Relaxed structures: R-3m Bi2Se3(0001) on P63mc CdSe(10-10)

2 cells of Bi2Se3(0001) on 1 of CdSe(10-10), with [1-210] along [1-210]; the film is strained by +4.4% and −1.9% in the plane and −0.9% along its normal. The learned potential PET-MAD placed the film on the substrate, for up to three pairs of terminations. DFT then relaxed up to 6 Å on each side of the interface, with the rest of the substrate held and the rest of the film rigid, and the same atoms of each slab alone.

The strained slab of R-3m Bi2Se3(0001) alone (12 Bi and 18 Se atoms), relaxed in r2SCAN+rVV10:
30
Lattice="4.3285 0 0 0 7.0487 0 0 0 40.32" pbc="T T F"
Se 0.009 0.4 7.091
Se 2.174 3.924 7.091
Bi 0.009 2.793 8.611
Bi 2.174 6.317 8.611
Se 2.174 1.685 10.523
Se 0.01 5.209 10.523
Bi 0.011 0.584 12.437
Bi 2.175 4.108 12.437
Se 0.009 2.971 13.97
Se 2.174 6.495 13.97
Se 2.179 1.682 16.714
Se 0.015 5.206 16.714
Bi 0.017 0.545 18.244
Bi 2.181 4.07 18.244
Se 0.013 2.914 20.159
Se 2.177 6.439 20.159
Bi 2.175 1.759 22.08
Bi 0.011 5.283 22.08
Se 0.009 0.622 23.612
Se 2.174 4.146 23.612
Se 0.015 2.857 26.357
Se 2.179 6.381 26.357
Bi 2.181 1.72 27.887
Bi 0.017 5.244 27.887
Se 0.018 0.61 29.777
Se 2.182 4.134 29.777
Bi 0.014 3.019 31.698
Bi 2.178 6.544 31.698
Se 2.18 1.887 33.209
Se 0.015 5.412 33.209
